Relaxed structures: Fd-3m LaNi2(111) on Pnma GeSe(100)

3 cells of LaNi2(111) on 4 of GeSe(100), with [2-1-1] along [021]; the film is strained by +2.6% and −1.9% in the plane and −0.2% along its normal. The learned potential PET-MAD placed the film on the substrate, for up to three pairs of terminations. DFT then relaxed up to 6 Å on each side of the interface, with the rest of the substrate held and the rest of the film rigid, and the same atoms of each slab alone.

The interface (40 Ge, 18 La, 36 Ni and 40 Se atoms), relaxed in r2SCAN+rVV10:
134
Lattice="7.5709 4.5711 0 -7.5709 4.5711 0 0 0 51.84" pbc="T T F"
Ge -0.952 2.819 6.669
Ge 2.833 2.819 6.669
Ge -0.952 7.391 6.669
Ge 2.833 7.391 6.669
Se -6.628 4.536 6.881
Se -2.842 4.536 6.881
Se 0.943 4.536 6.881
Se 4.729 4.536 6.881
Se -0.948 2.262 9.142
Se 2.837 2.262 9.142
Se -0.948 6.833 9.142
Se 2.837 6.833 9.142
Ge -6.627 5.123 9.358
Ge -2.841 5.123 9.358
Ge 0.944 5.123 9.358
Ge 4.729 5.123 9.358
Ge -4.732 4.04 12.185
Ge -0.946 4.04 12.185
Ge 2.839 4.04 12.185
Ge 6.625 4.04 12.185
Se -2.839 2.337 12.453
Se 0.946 2.337 12.453
Se -2.839 6.908 12.453
Se 0.946 6.908 12.453
Se -4.732 4.623 14.682
Se -0.946 4.623 14.682
Se 2.839 4.623 14.682
Se 6.625 4.623 14.682
Ge -2.839 1.754 14.95
Ge 0.946 1.754 14.95
Ge -2.839 6.325 14.95
Ge 0.946 6.325 14.95
Ge -0.946 2.817 17.638
Ge 2.839 2.817 17.638
Ge -0.946 7.388 17.638
Ge 2.839 7.388 17.638
Se -6.625 4.519 17.905
Se -2.839 4.519 17.905
Se 0.946 4.519 17.905
Se 4.732 4.519 17.905
Se -0.946 2.234 20.134
Se 2.839 2.234 20.134
Se -0.946 6.805 20.134
Se 2.839 6.805 20.134
Ge -6.625 5.103 20.402
Ge -2.839 5.103 20.402
Ge 0.946 5.103 20.402
Ge 4.732 5.103 20.402
Ge -4.732 4.04 23.09
Ge -0.946 4.04 23.09
Ge 2.839 4.04 23.09
Ge 6.625 4.04 23.09
Se -2.839 2.337 23.358
Se 0.946 2.337 23.358
Se -2.839 6.908 23.358
Se 0.946 6.908 23.358
Se -4.732 4.623 25.586
Se -0.946 4.623 25.586
Se 2.839 4.623 25.586
Se 6.625 4.623 25.586
Ge -2.839 1.754 25.854
Ge 0.946 1.754 25.854
Ge -2.839 6.325 25.854
Ge 0.946 6.325 25.854
Ge -1.03 3.012 28.125
Ge -4.534 3.08 28.065
Ge -0.832 7.279 28.679
Se -2.772 4.673 28.816
Ge 2.834 2.528 28.941
Se 0.906 4.385 28.946
Se -6.451 4.5 28.87
Se 4.743 4.211 29.004
Se -0.841 1.974 30.53
Se 2.842 6.533 30.507
Se -0.626 6.934 31.2
Ge 0.037 4.555 31.347
Ge -5.872 4.251 31.377
Ge 4.814 5.371 31.362
Se 2.688 2.185 31.536
La 0.153 1.946 33.316
Ni -4.843 4.862 33.382
La 2.106 6.356 33.366
La -2.615 7.003 33.425
Ge -2.705 3.562 33.611
Ni -0.45 4.651 33.553
Ni 4.859 5.445 33.616
Ni -6.49 4.234 35.311
Ni 2.381 1.988 35.351
Ni 1.116 4.221 35.403
Ni 3.583 4.269 35.403
Ni 6.174 4.261 35.38
Ni -0.176 6.535 35.352
Ni -2.7 2.054 35.536
Ni -3.991 4.265 35.492
Ni -1.469 4.279 35.575
La -0.187 1.966 36.758
La -2.709 6.5 36.816
La 2.365 6.569 36.788
Ni 2.345 3.448 37.471
Ni -0.161 8.023 37.451
Ni -2.711 3.471 37.57
La 4.875 4.928 37.995
La -5.274 4.982 38.005
La -0.127 4.968 38.017
Ni -0.176 0.401 39.561
Ni -3.956 2.692 39.566
Ni -1.439 2.691 39.558
Ni 1.091 2.692 39.566
Ni 3.608 2.691 39.558
Ni -2.699 4.972 39.561
Ni 2.348 4.972 39.561
Ni -1.433 7.263 39.566
Ni 1.084 7.262 39.558
La -5.221 4.977 41.125
La -0.173 4.977 41.125
La 4.874 4.977 41.125
Ni -0.175 1.907 41.62
Ni -2.699 6.478 41.62
Ni 2.349 6.478 41.62
La -2.696 3.406 42.124
La 2.351 3.406 42.124
La -0.172 7.977 42.124
Ni -1.419 1.137 43.712
Ni 1.08 1.143 43.711
Ni -5.213 3.375 43.704
Ni -0.165 3.375 43.704
Ni 4.882 3.375 43.704
Ni -3.942 5.709 43.712
Ni -1.443 5.714 43.711
Ni 1.105 5.709 43.712
Ni 3.604 5.714 43.711
La -2.682 3.454 45.228
La 2.365 3.454 45.228
La -0.158 8.025 45.228

The strained slab of Fd-3m LaNi2(111) alone (18 La and 36 Ni atoms), relaxed in r2SCAN+rVV10:
54
Lattice="7.5709 4.5711 0 -7.5709 4.5711 0 0 0 25.6" pbc="T T F"
La 0.077 2.034 6.821
La -2.643 6.119 6.854
La 2.773 6.091 6.852
Ni 0.074 4.711 7.046
Ni -4.945 4.795 7.074
Ni 5.085 4.789 7.074
Ni -2.42 1.747 8.824
Ni 2.563 1.746 8.827
Ni -6.265 3.877 8.796
Ni -3.676 3.888 8.826
Ni -1.233 3.934 8.837
Ni 1.377 3.933 8.84
Ni 3.82 3.886 8.829
Ni 6.407 3.876 8.797
Ni 0.072 6.279 8.792
La 0.071 1.614 10.22
La 2.587 6.235 10.249
La -2.439 6.23 10.251
Ni -2.449 3.146 10.907
Ni 2.594 3.146 10.908
Ni 0.072 7.716 10.886
La -4.974 4.645 11.363
La 0.075 4.627 11.37
La 5.119 4.643 11.363
Ni -1.19 2.373 12.948
Ni 3.857 2.373 12.948
Ni 1.334 6.944 12.948
Ni 0.074 0.083 12.951
Ni -3.707 2.373 12.955
Ni 1.341 2.373 12.955
Ni -2.45 4.654 12.951
Ni 2.598 4.654 12.951
Ni -1.183 6.944 12.955
La -4.971 4.658 14.515
La 0.077 4.658 14.515
La 5.124 4.658 14.515
Ni 0.075 1.589 15.01
Ni -2.449 6.16 15.01
Ni 2.598 6.16 15.01
La -2.446 3.088 15.513
La 2.601 3.088 15.513
La 0.077 7.659 15.513
Ni -1.169 0.819 17.102
Ni 1.33 0.824 17.101
Ni -4.963 3.057 17.093
Ni 0.084 3.057 17.093
Ni -3.693 5.39 17.102
Ni -1.194 5.395 17.101
Ni 1.354 5.39 17.102
Ni 3.854 5.395 17.101
Ni -2.439 7.628 17.093
La -2.432 3.135 18.618
La 2.615 3.135 18.618
La 0.091 7.707 18.618

The interface (40 Ge, 18 La, 36 Ni and 40 Se atoms), relaxed in r2SCAN+rVV10:
134
Lattice="7.5709 4.5711 0 -7.5709 4.5711 0 0 0 51.84" pbc="T T F"
Ge -0.952 2.819 6.529
Ge 2.833 2.819 6.529
Ge -0.952 7.391 6.529
Ge 2.833 7.391 6.529
Se -6.628 4.536 6.741
Se -2.842 4.536 6.741
Se 0.943 4.536 6.741
Se 4.729 4.536 6.741
Se -0.948 2.262 9.002
Se 2.837 2.262 9.002
Se -0.948 6.833 9.002
Se 2.837 6.833 9.002
Ge -6.627 5.123 9.218
Ge -2.841 5.123 9.218
Ge 0.944 5.123 9.218
Ge 4.729 5.123 9.218
Ge -4.732 4.04 12.045
Ge -0.946 4.04 12.045
Ge 2.839 4.04 12.045
Ge 6.625 4.04 12.045
Se -2.839 2.337 12.313
Se 0.946 2.337 12.313
Se -2.839 6.908 12.313
Se 0.946 6.908 12.313
Se -4.732 4.623 14.541
Se -0.946 4.623 14.541
Se 2.839 4.623 14.541
Se 6.625 4.623 14.541
Ge -2.839 1.754 14.809
Ge 0.946 1.754 14.809
Ge -2.839 6.325 14.809
Ge 0.946 6.325 14.809
Ge -0.946 2.817 17.497
Ge 2.839 2.817 17.497
Ge -0.946 7.388 17.497
Ge 2.839 7.388 17.497
Se -6.625 4.519 17.765
Se -2.839 4.519 17.765
Se 0.946 4.519 17.765
Se 4.732 4.519 17.765
Se -0.946 2.234 19.994
Se 2.839 2.234 19.994
Se -0.946 6.805 19.994
Se 2.839 6.805 19.994
Ge -6.625 5.103 20.261
Ge -2.839 5.103 20.261
Ge 0.946 5.103 20.261
Ge 4.732 5.103 20.261
Ge -4.732 4.04 22.95
Ge -0.946 4.04 22.95
Ge 2.839 4.04 22.95
Ge 6.625 4.04 22.95
Se -2.839 2.337 23.217
Se 0.946 2.337 23.217
Se -2.839 6.908 23.217
Se 0.946 6.908 23.217
Se -4.732 4.623 25.446
Se -0.946 4.623 25.446
Se 2.839 4.623 25.446
Se 6.625 4.623 25.446
Ge -2.839 1.754 25.714
Ge 0.946 1.754 25.714
Ge -2.839 6.325 25.714
Ge 0.946 6.325 25.714
Ge -0.994 3.14 28.114
Ge -4.576 3.094 28.194
Ge 2.944 2.887 28.348
Se 4.908 4.516 28.523
Se 0.997 4.665 28.573
Se -6.496 4.639 28.748
Se -2.796 4.685 28.849
Ge -0.739 7.337 28.801
Se -0.809 2.303 30.725
Se 2.96 6.667 30.741
Se 2.902 2.621 30.926
Ge 4.946 5.195 30.873
Ge 1.354 4.717 31.057
Ge 1.18 0.777 31.203
Se -0.808 6.975 31.329
La 1.49 7.455 33.298
La 4.761 3.483 33.363
La -0.78 3.916 33.358
Ge -3.768 5.058 33.703
Ni 2.641 1.771 35.189
Ni -3.384 3.427 35.245
Ni 1.411 3.872 35.237
Ni -2.205 5.989 35.239
Ni 0.209 1.573 35.28
Ni 2.811 5.93 35.281
Ni 5.348 5.891 35.256
Ni 0.276 6.061 35.302
Ni -0.875 8.362 35.326
La -5.932 3.936 36.567
La 3.988 3.749 36.651
La -1.049 3.804 36.752
Ni -1.002 0.744 37.337
Ni -3.531 5.312 37.33
Ni 1.507 5.33 37.342
La -3.569 2.175 37.888
La 1.48 2.261 37.902
La -0.94 6.886 37.86
Ni -1.006 2.254 39.412
Ni -7.317 4.545 39.409
Ni -4.787 4.545 39.416
Ni -2.27 4.545 39.409
Ni 0.26 4.545 39.416
Ni 2.777 4.545 39.409
Ni 5.307 4.545 39.416
Ni -3.53 6.825 39.412
Ni 1.517 6.825 39.412
La -3.526 2.261 40.993
La 1.522 2.261 40.993
La -1.002 6.832 40.993
Ni -6.053 3.763 41.435
Ni -1.005 3.763 41.435
Ni 4.042 3.763 41.435
La -1.002 0.701 42.062
La -3.526 5.272 42.062
La 1.522 5.272 42.062
Ni -4.83 3.008 43.525
Ni -2.228 3.011 43.522
Ni 0.217 3.008 43.525
Ni 2.819 3.011 43.522
Ni -6.053 5.16 43.521
Ni -1.006 5.16 43.521
Ni 4.041 5.16 43.521
Ni -2.306 7.579 43.525
Ni 0.295 7.582 43.522
La -1.009 0.675 45.349
Ni -3.521 2.134 45.266
Ni 1.526 2.134 45.266
La -3.532 5.246 45.349
La 1.515 5.246 45.349
Ni -0.997 6.705 45.266

The strained slab of Fd-3m LaNi2(111) alone (18 La and 36 Ni atoms), relaxed in r2SCAN+rVV10:
54
Lattice="7.5709 4.5711 0 -7.5709 4.5711 0 0 0 25.6" pbc="T T F"
La 1.67 7.124 6.851
La -0.937 3.313 7.046
La 4.205 3.317 7.046
Ni -2.156 1.619 8.613
Ni 0.362 1.736 8.644
Ni -3.379 3.992 8.641
Ni 1.657 3.976 8.622
Ni 0.349 6.148 8.636
Ni 2.968 6.139 8.637
Ni -2.1 6.193 8.61
Ni -4.623 6.301 8.638
Ni -0.881 8.557 8.646
La -5.912 4.09 9.906
La -0.878 4.027 10.223
La 4.212 4.03 10.223
Ni -0.873 0.989 10.729
Ni 1.663 5.53 10.732
Ni -3.369 5.559 10.728
La -3.461 2.517 11.241
La -0.784 7.084 11.241
La 1.668 2.436 11.253
Ni -0.855 2.473 12.802
Ni -7.166 4.763 12.799
Ni -4.636 4.763 12.807
Ni -2.119 4.763 12.799
Ni 0.411 4.763 12.807
Ni 2.928 4.763 12.799
Ni 5.458 4.763 12.807
Ni -3.379 7.044 12.802
Ni 1.668 7.044 12.802
La -3.375 2.479 14.383
La 1.673 2.479 14.383
La -0.851 7.05 14.383
Ni -5.902 3.981 14.825
Ni -0.854 3.981 14.825
Ni 4.193 3.981 14.825
La -0.851 0.92 15.452
La -3.375 5.491 15.452
La 1.673 5.491 15.452
Ni -4.679 3.227 16.915
Ni -2.077 3.229 16.912
Ni 0.369 3.227 16.915
Ni 2.97 3.229 16.912
Ni -5.902 5.379 16.911
Ni -0.855 5.379 16.911
Ni 4.192 5.379 16.911
Ni -2.155 7.798 16.915
Ni 0.446 7.8 16.912
La -0.858 0.894 18.739
Ni -3.37 2.352 18.656
Ni 1.677 2.352 18.656
La -3.381 5.465 18.739
La 1.666 5.465 18.739
Ni -0.846 6.923 18.656
